Relaxed structures: V on In2AsP(110)

The contact is strained to fit the semiconductor's face, in one or more orientations, and the learned potential PET-MAD chose the terminations. DFT then relaxed each cell, with the semiconductor's middle held.

A periodic cell with two interfaces (As12In23P14V52), relaxed in r2SCAN:
101
Lattice="4.2479 6.001 0 -4.2479 6.001 0 1.1041 0.4507 39.1498" pbc="T T T"
In 0 6.048 1.062
In 4.248 6.048 1.062
P -2.124 7.501 1.062
P 2.124 7.501 1.062
In 2.124 2.953 3.186
As 0 4.501 3.186
In 2.124 8.954 3.186
As 0 10.502 3.186
In 0 6.048 5.309
In 4.248 6.048 5.309
P -2.124 7.501 5.309
P 2.124 7.501 5.309
In 2.164 2.939 7.424
As -0.006 4.462 7.366
In 2.098 8.931 7.502
As 0.011 10.538 7.466
In 0.039 5.935 9.576
P -2.046 7.598 9.601
In 4.367 6.013 9.673
P 2.155 7.454 9.692
In 0.948 3.479 11.006
In 1.99 8.166 12.201
In 0.503 11.013 12.272
As 1.956 5.254 12.87
P 0.47 1.828 12.97
V 1.245 9.574 14.623
V 1.152 3.538 14.68
V -2.865 6.459 14.724
V 0.998 6.545 14.733
V 3.406 4.929 14.799
V 3.245 8.096 14.757
As -0.919 8.246 14.883
P -0.919 4.842 15.049
V 1.232 2.02 16.747
V 3.32 6.529 16.712
V 1.148 5.033 16.759
V 1.151 8.018 16.764
V 1.271 11.05 16.761
V -0.913 3.403 16.935
V -0.923 6.53 16.898
V -0.92 9.654 16.946
V -3.013 6.531 18.85
V 1.206 3.522 18.919
V 3.323 5.074 18.903
V 1.163 6.526 18.88
V 3.336 7.968 18.896
V -0.922 8.068 18.937
V 1.21 9.513 18.88
V -0.911 4.988 18.965
V 3.342 6.506 20.928
V 1.222 2.014 20.977
V -0.926 3.502 21.003
V -0.928 6.521 21.043
V 1.202 8.008 20.98
V -0.909 9.514 21
V 1.215 11 20.973
V 1.183 5.013 21.074
V -3.049 6.526 23.008
V 1.199 9.476 23.017
V 1.198 3.554 23.122
V 3.373 4.987 23.129
V 1.205 6.435 23.075
V -0.932 8.008 23.091
V 3.326 8.007 23.07
V -0.962 4.982 23.169
V 1.195 2.121 25.013
V 1.191 7.859 24.998
V 1.199 11.009 25.143
V -0.976 3.512 25.245
V -0.982 6.47 25.229
V 3.378 6.468 25.183
V -0.88 9.501 25.248
V 1.196 4.981 25.368
P 1.192 9.24 26.889
P -3.049 6.789 26.963
V -0.916 7.971 27.136
V 3.311 7.967 27.12
V 1.206 6.634 27.255
V 1.178 3.391 27.398
V -1.362 5.025 27.447
V 3.757 5.042 27.404
As 1.039 5.208 29.197
As 1.136 10.96 29.538
In -1.084 3.087 29.582
In -0.981 9.181 29.586
In 1.096 6.435 31.65
In -3.13 6.459 31.676
P -1.018 7.916 31.769
P 3.233 7.883 31.789
In -1.02 3.404 33.841
As 1.104 4.952 33.841
In -1.02 9.404 33.841
As 1.104 10.953 33.841
In -3.144 6.499 35.964
In 1.104 6.499 35.964
P -1.02 7.952 35.964
P 3.228 7.952 35.964
In -1.02 3.404 38.088
As 1.104 4.952 38.088
In -1.02 9.404 38.088
As 1.104 10.953 38.088

A periodic cell with two interfaces (As19In34P20V81), relaxed in r2SCAN:
154
Lattice="4.2479 6.001 0 -8.4958 6.001 0 -0.9316 2.8911 38.6697" pbc="T T T"
In -4.248 6.048 1.062
In 0 6.048 1.062
P -6.372 7.501 1.062
P -2.124 7.501 1.062
P 2.124 7.501 1.062
In -4.248 12.049 1.062
In -2.124 2.953 3.186
As -4.248 4.501 3.186
As 0 4.501 3.186
In -6.372 8.954 3.186
In -2.124 8.954 3.186
As -4.248 10.502 3.186
In -4.248 6.048 5.309
In 0 6.048 5.309
P -6.372 7.501 5.309
P -2.124 7.501 5.309
P 2.124 7.501 5.309
In -4.248 12.049 5.309
In -2.178 9.061 7.323
As -4.206 4.457 7.438
As -0.011 4.485 7.434
In -6.357 8.968 7.421
In -2.089 2.907 7.454
As -4.288 10.562 7.505
In -4.167 6.147 9.428
P -6.404 7.359 9.421
P -2.159 7.695 9.428
In -0.069 6.124 9.469
P 2.178 7.367 9.501
In -4.228 11.823 9.891
In -2.949 8.8 11.664
In -6.046 8.153 11.774
In 1.888 7.881 11.963
In -0.632 5.883 12.187
As -0.004 3.163 12.305
As -3.729 6.035 12.28
As -0.284 9.514 12.289
As -5.604 10.965 12.428
P -2.8 11.529 12.589
V -4.674 8.536 14.085
V 1.496 3.966 14.245
V -5.403 6.064 14.181
V -2.477 6.985 14.242
V -7.617 7.511 14.205
V -1.93 9.513 14.203
V -3.303 4.474 14.32
V 0.168 7.943 14.258
V -1.301 3.006 14.405
V 2.179 6.441 14.371
V -4.114 11.034 14.386
P -0.478 5.507 14.824
V -4.072 6.521 16.284
V -6.165 8.005 16.279
V -3.327 9.008 16.278
V -0.512 9.993 16.322
V -2.62 11.523 16.34
V 0.204 3.512 16.381
V -1.226 7.483 16.365
V -5.464 10.488 16.382
V -4.747 13.019 16.375
V -2.017 4.968 16.539
V 1.615 8.502 16.451
V 0.986 6.018 16.582
V -5.481 6.032 18.419
V -2.66 7.035 18.418
V -7.543 7.482 18.422
V -4.739 8.503 18.386
V -1.931 9.525 18.388
V -4.01 10.996 18.434
V -1.18 2.993 18.506
V -3.382 4.514 18.495
V 2.378 6.503 18.54
V 0.186 8.015 18.513
V -6.847 9.972 18.472
V -0.519 5.498 18.558
V -4.056 6.542 20.52
V -6.152 7.998 20.523
V -3.327 8.999 20.527
V -0.496 10.026 20.514
V -5.442 10.482 20.525
V -2.624 11.5 20.535
V 0.229 3.471 20.557
V -1.923 5.028 20.551
V 0.915 6.003 20.611
V -1.215 7.527 20.566
V 1.64 8.503 20.6
V -4.74 12.982 20.559
V -1.252 2.969 22.622
V -3.326 4.514 22.591
V -0.472 5.523 22.613
V -5.416 6.008 22.608
V -2.61 7.036 22.625
V -4.755 8.526 22.636
V -1.899 9.515 22.619
V -6.898 9.972 22.593
V -4.018 10.99 22.579
V 2.33 6.461 22.715
V -7.585 7.464 22.668
V 0.225 8.026 22.706
V 0.119 3.443 24.579
V -1.843 5.082 24.558
V -2.546 11.499 24.612
V -4.057 6.487 24.749
V -3.364 9.02 24.736
V -0.52 9.975 24.731
V -5.525 10.488 24.666
V 0.915 5.977 24.841
V -1.18 7.561 24.779
V -6.195 7.998 24.759
V 1.605 8.514 24.833
V -4.762 12.935 24.826
P -3.119 4.541 26.4
P -7.15 9.891 26.531
P -3.911 11.039 26.466
V -4.944 8.691 26.659
V -1.135 3.101 26.809
V -0.6 5.502 26.824
V -2.741 6.994 26.778
V -2.115 9.364 26.828
V -6.092 12.252 26.804
V -5.427 5.883 26.857
V -7.555 7.456 26.922
V 0.155 8.166 26.983
V -2.653 4.943 28.651
As -0.678 10.028 28.657
As -5.265 13.632 28.808
As -1.273 7.009 28.876
In -4.298 7.389 29.024
In 1.071 5.499 29.092
In -2.932 11.943 29.227
P -2.971 4.489 31.143
In -0.974 2.923 31.227
In -5.126 8.866 31.194
In -0.903 9.041 31.239
P -7.274 10.287 31.289
P -3.097 10.453 31.297
In -3.056 5.844 33.36
In 1.192 5.844 33.36
As -5.18 7.392 33.36
As -0.932 7.392 33.36
In -3.056 11.845 33.36
As -5.18 13.393 33.36
In -0.932 2.938 35.484
P -3.056 4.391 35.484
In -5.18 8.939 35.484
In -0.932 8.939 35.484
P -7.304 10.392 35.484
P -3.056 10.392 35.484
In -3.056 5.844 37.608
In 1.192 5.844 37.608
As -5.18 7.392 37.608
As -0.932 7.392 37.608
In -3.056 11.845 37.608
As -5.18 13.393 37.608

A periodic cell with two interfaces (As14In24P15V54), relaxed in r2SCAN:
107
Lattice="0 6.001 0 -8.4958 0 0 -0.2429 -0.3547 40.6853" pbc="T T T"
In -8.496 0.047 1.062
In -4.248 0.047 1.062
P -6.372 1.5 1.062
P -2.124 1.5 1.062
In -6.372 2.953 3.186
In -2.124 2.953 3.186
As -8.496 4.501 3.186
As -4.248 4.501 3.186
In -8.496 0.047 5.309
In -4.248 0.047 5.309
P -6.372 1.5 5.309
P -2.124 1.5 5.309
In -2.09 2.979 7.37
As -4.25 4.479 7.38
In -6.373 2.929 7.492
As -8.477 4.552 7.541
In -4.066 -0.027 9.543
P -6.276 1.364 9.632
P -2.135 1.688 9.563
In -0.075 0.114 9.724
In -2.844 3.84 10.987
In -6.123 2.079 12.071
As -0.612 5.08 12.318
As -5.944 5.059 12.594
P -3.388 1.993 12.901
P -0.406 2.038 12.96
V -1.881 0.508 13.917
V -1.892 3.584 13.862
V -7.591 3.661 13.914
V -7.558 0.468 13.984
V -4.649 0.486 14.113
V -4.663 3.573 14.074
V -6.111 5.059 15.444
V -6.122 2.061 15.451
V -3.282 2.064 15.483
V -0.44 2.071 15.47
V -3.266 5.044 15.494
V -0.469 5.076 15.471
V -7.526 3.581 16.949
V -7.524 0.584 16.953
V -4.702 0.576 16.984
V -1.854 0.586 16.985
V -4.707 3.555 16.977
V -1.852 3.563 16.984
V -6.12 2.079 18.537
V -0.445 2.083 18.527
V -6.12 5.08 18.53
V -0.454 5.087 18.536
V -3.285 2.075 18.561
V -3.273 5.073 18.573
V -7.537 0.594 20.043
V -7.537 3.588 20.038
V -4.703 0.583 20.068
V -1.871 0.583 20.092
V -4.699 3.58 20.073
V -1.869 3.589 20.095
V -6.117 2.093 21.556
V -3.275 2.089 21.627
V -0.465 2.094 21.598
V -6.11 5.092 21.572
V -3.291 5.094 21.636
V -0.455 5.097 21.592
V -7.538 0.59 23.13
V -7.537 3.605 23.134
V -4.67 0.593 23.161
V -1.862 0.591 23.2
V -4.67 3.604 23.165
V -1.862 3.612 23.2
V -6.083 2.094 24.617
V -3.277 2.104 24.706
V -0.429 2.101 24.651
V -6.084 5.095 24.683
V -3.263 5.105 24.713
V -0.434 5.096 24.694
V -7.465 0.601 26.027
V -7.457 3.573 26.046
V -4.704 0.596 26.145
V -1.833 0.622 26.245
V -4.701 3.598 26.169
V -1.84 3.573 26.275
P -0.287 2.09 27.224
P -3.369 2.093 27.286
P -3.27 5.105 27.32
As -0.357 5.089 27.49
As -6.112 5.077 27.57
In -6.183 1.959 28.413
In -2.613 0.002 29.802
As -0.408 4.249 30.895
As -4.404 4.245 31.025
In -6.65 2.777 31.099
In -2.387 2.548 31.316
P -6.638 1.187 33.176
In -0.235 5.617 33.17
In -4.514 5.678 33.228
P -2.358 1.065 33.384
In -6.615 2.598 35.376
In -2.367 2.598 35.376
As -4.491 4.146 35.376
As -0.243 4.146 35.376
In -4.491 -0.308 37.5
In -0.243 -0.308 37.5
P -6.615 1.146 37.5
P -2.367 1.146 37.5
In -6.615 2.598 39.624
In -2.367 2.598 39.624
As -4.491 4.146 39.624
As -0.243 4.146 39.624
